Relaxed structures: P21/m HfTe3(001) on R-3m CdCN2(01-12)

5 cells of HfTe3(001) on 6 of CdCN2(01-12), with [110] along [2-1-10]; the film is strained by −0.1% and −3.5% in the plane and +1.6% along its normal. The learned potential PET-MAD placed the film on the substrate, for up to three pairs of terminations. DFT then relaxed up to 6 Å on each side of the interface, with the rest of the substrate held and the rest of the film rigid, and the same atoms of each slab alone.

The interface (42 C, 42 Cd, 20 Hf, 84 N and 60 Te atoms), relaxed in r2SCAN+rVV10:
248
Lattice="-7.0657 0 0 -3.5329 -15.8178 0 0 0 51.2" pbc="T T F"
N -8.829 -13.939 6.864
N -5.296 -13.939 6.864
N -8.829 -8.666 6.864
N -5.296 -8.666 6.864
N -5.296 -3.394 6.864
N -1.763 -3.394 6.864
C -8.829 -15.114 7.177
C -5.296 -15.114 7.177
C -8.829 -9.841 7.177
C -5.296 -9.841 7.177
C -5.296 -4.569 7.177
C -1.764 -4.569 7.177
Cd -7.062 -12.548 7.263
Cd -3.53 -12.548 7.263
Cd -7.062 -7.275 7.263
Cd -3.53 -7.275 7.263
Cd -7.062 -2.002 7.263
Cd -3.53 -2.002 7.263
N -8.83 -11.035 7.514
N -5.297 -11.035 7.514
N -5.297 -5.762 7.514
N -1.764 -5.762 7.514
N -5.297 -0.49 7.514
N -1.764 -0.49 7.514
N -7.067 -12.686 9.615
N -3.534 -12.686 9.615
N -7.067 -7.413 9.615
N -3.534 -7.413 9.615
N -7.067 -2.14 9.615
N -3.534 -2.14 9.615
C -7.066 -13.839 10.023
C -3.533 -13.839 10.023
Cd -8.833 -11.196 9.952
Cd -5.3 -11.196 9.952
C -7.066 -8.567 10.023
C -3.533 -8.567 10.023
Cd -5.3 -5.924 9.952
Cd -1.767 -5.924 9.952
C -7.066 -3.294 10.023
C -3.533 -3.294 10.023
Cd -5.3 -0.651 9.952
Cd -1.768 -0.651 9.952
N -7.065 -14.996 10.43
N -3.532 -14.996 10.43
N -7.065 -9.723 10.43
N -3.532 -9.723 10.43
N -7.065 -4.451 10.43
N -3.532 -4.451 10.43
N -8.832 -11.509 12.313
N -5.299 -11.509 12.313
N -5.299 -6.236 12.313
N -1.766 -6.236 12.313
N -5.299 -0.964 12.313
N -1.766 -0.964 12.313
Cd -7.066 -15.279 12.789
Cd -3.533 -15.279 12.789
C -8.832 -12.643 12.789
C -5.299 -12.643 12.789
Cd -7.066 -10.007 12.789
Cd -3.533 -10.007 12.789
C -5.299 -7.371 12.789
C -1.766 -7.371 12.789
Cd -7.066 -4.734 12.789
Cd -3.533 -4.734 12.789
C -5.299 -2.098 12.789
C -1.766 -2.098 12.789
N -8.832 -13.777 13.265
N -5.299 -13.777 13.265
N -8.832 -8.505 13.265
N -5.299 -8.505 13.265
N -5.299 -3.232 13.265
N -1.766 -3.232 13.265
N -7.066 -15.598 15.134
N -3.533 -15.598 15.134
N -7.066 -10.325 15.134
N -3.533 -10.325 15.134
N -7.066 -5.053 15.134
N -3.533 -5.053 15.134
Cd -8.832 -14.096 15.61
Cd -5.299 -14.096 15.61
C -7.066 -11.46 15.61
C -3.533 -11.46 15.61
Cd -8.832 -8.823 15.61
Cd -5.299 -8.823 15.61
C -7.066 -6.187 15.61
C -3.533 -6.187 15.61
Cd -5.299 -3.551 15.61
Cd -1.766 -3.551 15.61
C -7.066 -0.914 15.61
C -3.533 -0.914 15.61
N -7.066 -12.594 16.086
N -3.533 -12.594 16.086
N -7.066 -7.321 16.086
N -3.533 -7.321 16.086
N -7.066 -2.049 16.086
N -3.533 -2.049 16.086
N -8.832 -14.414 17.956
N -5.299 -14.414 17.956
N -8.832 -9.142 17.956
N -5.299 -9.142 17.956
N -5.299 -3.869 17.956
N -1.766 -3.869 17.956
C -8.832 -15.549 18.432
C -5.299 -15.549 18.432
Cd -7.066 -12.912 18.432
Cd -3.533 -12.912 18.432
C -8.832 -10.276 18.432
C -5.299 -10.276 18.432
Cd -7.066 -7.64 18.432
Cd -3.533 -7.64 18.432
C -5.299 -5.003 18.432
C -1.766 -5.003 18.432
Cd -7.066 -2.367 18.432
Cd -3.533 -2.367 18.432
N -8.832 -11.41 18.907
N -5.299 -11.41 18.907
N -5.299 -6.138 18.907
N -1.766 -6.138 18.907
N -5.299 -0.865 18.907
N -1.766 -0.865 18.907
N -7.062 -13.203 20.781
N -3.531 -13.214 20.787
N -7.073 -7.932 20.781
N -3.526 -7.936 20.787
N -7.072 -2.663 20.784
N -3.519 -2.66 20.785
C -7.063 -14.357 21.2
C -3.526 -14.365 21.218
Cd -5.293 -11.718 21.245
C -7.069 -9.085 21.204
C -3.524 -9.089 21.211
Cd -5.301 -6.451 21.242
C -7.069 -3.814 21.214
C -3.525 -3.815 21.203
Cd -1.758 -1.166 21.249
Cd -8.829 -11.725 21.255
Cd -1.763 -6.445 21.259
Cd -5.297 -1.188 21.253
N -7.064 -15.508 21.622
N -7.064 -10.233 21.631
N -3.523 -10.238 21.637
N -7.062 -4.959 21.648
N -3.533 -4.965 21.624
N -3.52 -15.511 21.651
N -5.306 -11.902 23.644
N -5.311 -6.642 23.622
N -5.285 -1.421 23.638
N -8.822 -11.955 23.663
N -1.767 -6.666 23.689
N -1.773 -1.353 23.682
C -1.768 -2.564 23.948
Cd -10.573 -15.724 24.011
Cd -7.053 -15.699 23.958
C -8.812 -13.148 23.994
C -5.285 -13.1 23.973
Cd -7.043 -10.426 23.975
Cd -3.523 -10.446 23.99
C -1.758 -7.867 23.99
C -5.282 -7.832 23.977
Cd -7.047 -5.154 24.004
Cd -3.534 -5.174 23.968
C -5.269 -2.597 24.028
N -1.761 -3.751 24.199
N -8.803 -14.318 24.334
N -5.264 -14.271 24.286
N -8.814 -9.048 24.291
N -5.256 -8.994 24.322
N -5.256 -3.749 24.427
Te -4.278 -11.198 27.313
Te -4.549 -6.458 27.306
Te -7.123 -4.899 27.34
Te -0.316 -0.128 27.312
Te -6.423 -14.389 27.39
Te -8.793 -12.785 27.391
Te -6.692 -9.647 27.351
Te -2.161 -8.038 27.423
Te -2.446 -3.293 27.401
Te -4.988 -1.706 27.371
Hf -6.537 -12.008 29.043
Hf -4.432 -8.827 29.026
Hf -7.246 -2.511 29.025
Hf -8.674 -15.156 29.052
Hf -2.315 -5.665 29.053
Te -4.069 -13.583 30.225
Te -9.016 -10.422 30.228
Te -6.892 -7.254 30.225
Te -4.781 -4.096 30.224
Te -2.653 -0.926 30.227
Te -7.604 -13.579 31.29
Te -5.48 -10.415 31.274
Te -3.376 -7.256 31.282
Te -1.235 -4.087 31.282
Te -6.201 -0.93 31.279
Hf -5.128 -15.166 32.464
Hf -3.008 -12.002 32.464
Hf -7.954 -8.839 32.464
Hf -5.835 -5.675 32.464
Hf -3.715 -2.511 32.464
Te -5.261 -12.771 34.141
Te -3.142 -9.608 34.141
Te -8.088 -6.444 34.141
Te -5.968 -3.281 34.141
Te -3.848 -0.117 34.141
Te -9.963 -14.386 34.169
Te -7.843 -11.223 34.169
Te -5.724 -8.059 34.169
Te -3.604 -4.896 34.169
Te -1.484 -1.732 34.169
Te -5.221 -15.15 37.623
Te -7.584 -13.55 37.577
Te -3.101 -11.987 37.623
Te -5.464 -10.387 37.577
Te -8.047 -8.823 37.623
Te -3.344 -7.223 37.577
Te -5.927 -5.659 37.623
Te -1.224 -4.059 37.577
Te -3.808 -2.496 37.623
Te -6.171 -0.896 37.577
Hf -5.352 -12.755 39.295
Hf -3.233 -9.592 39.295
Hf -8.179 -6.428 39.295
Hf -6.059 -3.265 39.295
Hf -3.939 -0.101 39.295
Te -9.941 -14.347 40.471
Te -7.821 -11.183 40.471
Te -5.701 -8.02 40.471
Te -3.582 -4.856 40.471
Te -1.462 -1.693 40.471
Te -6.413 -14.34 41.511
Te -4.293 -11.176 41.511
Te -2.173 -8.012 41.511
Te -7.119 -4.849 41.511
Te -5 -1.685 41.511
Hf -8.886 -12.761 42.687
Hf -6.766 -9.597 42.687
Hf -4.646 -6.434 42.687
Hf -2.526 -3.27 42.687
Hf -0.407 -0.106 42.687
Te -8.752 -15.129 44.38
Te -4.076 -13.556 44.381
Te -6.633 -11.965 44.38
Te -9.022 -10.392 44.381
Te -4.513 -8.802 44.38
Te -6.902 -7.229 44.381
Te -2.393 -5.638 44.38
Te -4.783 -4.065 44.381
Te -7.339 -2.474 44.38
Te -2.663 -0.901 44.381

The strained slab of P21/m HfTe3(001) alone (20 Hf and 60 Te atoms), relaxed in r2SCAN+rVV10:
80
Lattice="-7.0657 0 0 -3.5329 -15.8178 0 0 0 30.24" pbc="T T F"
Te -6.402 -14.377 6.601
Te -8.79 -12.802 6.593
Te -4.282 -11.214 6.6
Te -6.671 -9.638 6.593
Te -2.163 -8.05 6.6
Te -4.551 -6.475 6.593
Te -7.109 -4.886 6.6
Te -2.431 -3.311 6.593
Te -4.989 -1.723 6.6
Te -0.311 -0.147 6.593
Hf -8.658 -15.169 8.28
Hf -6.538 -12.005 8.28
Hf -4.419 -8.843 8.28
Hf -2.299 -5.679 8.28
Hf -7.245 -2.515 8.28
Te -4.061 -13.589 9.469
Te -9.007 -10.425 9.469
Te -6.888 -7.262 9.469
Te -4.768 -4.098 9.469
Te -2.648 -0.935 9.469
Te -7.598 -13.587 10.523
Te -5.479 -10.424 10.523
Te -3.359 -7.261 10.523
Te -1.24 -4.097 10.523
Te -6.185 -0.933 10.523
Hf -5.121 -15.17 11.706
Hf -3.001 -12.006 11.706
Hf -7.947 -8.843 11.706
Hf -5.827 -5.679 11.706
Hf -3.708 -2.516 11.706
Te -9.956 -14.391 13.411
Te -5.254 -12.775 13.383
Te -7.836 -11.227 13.411
Te -3.134 -9.612 13.383
Te -5.716 -8.063 13.411
Te -8.08 -6.448 13.383
Te -3.597 -4.9 13.411
Te -5.961 -3.285 13.383
Te -1.477 -1.736 13.411
Te -3.841 -0.121 13.383
Te -7.577 -13.554 16.82
Te -5.457 -10.391 16.82
Te -3.337 -7.227 16.82
Te -1.217 -4.064 16.82
Te -6.163 -0.9 16.82
Te -5.214 -15.154 16.865
Te -3.094 -11.991 16.865
Te -8.04 -8.827 16.865
Te -5.92 -5.664 16.865
Te -3.8 -2.5 16.865
Hf -5.345 -12.76 18.538
Hf -3.225 -9.596 18.538
Hf -8.171 -6.433 18.538
Hf -6.052 -3.269 18.538
Hf -3.932 -0.105 18.538
Te -9.934 -14.351 19.714
Te -7.814 -11.187 19.714
Te -5.694 -8.024 19.714
Te -3.574 -4.86 19.714
Te -1.455 -1.697 19.714
Te -6.406 -14.344 20.753
Te -4.286 -11.18 20.753
Te -2.166 -8.017 20.753
Te -7.112 -4.853 20.753
Te -4.992 -1.689 20.753
Hf -8.878 -12.765 21.93
Hf -6.759 -9.601 21.93
Hf -4.639 -6.438 21.93
Hf -2.519 -3.274 21.93
Hf -0.399 -0.111 21.93
Te -8.745 -15.133 23.622
Te -4.069 -13.56 23.623
Te -6.625 -11.969 23.622
Te -9.015 -10.396 23.623
Te -4.506 -8.806 23.622
Te -6.895 -7.233 23.623
Te -2.386 -5.642 23.622
Te -4.776 -4.069 23.623
Te -7.332 -2.479 23.622
Te -2.656 -0.906 23.623
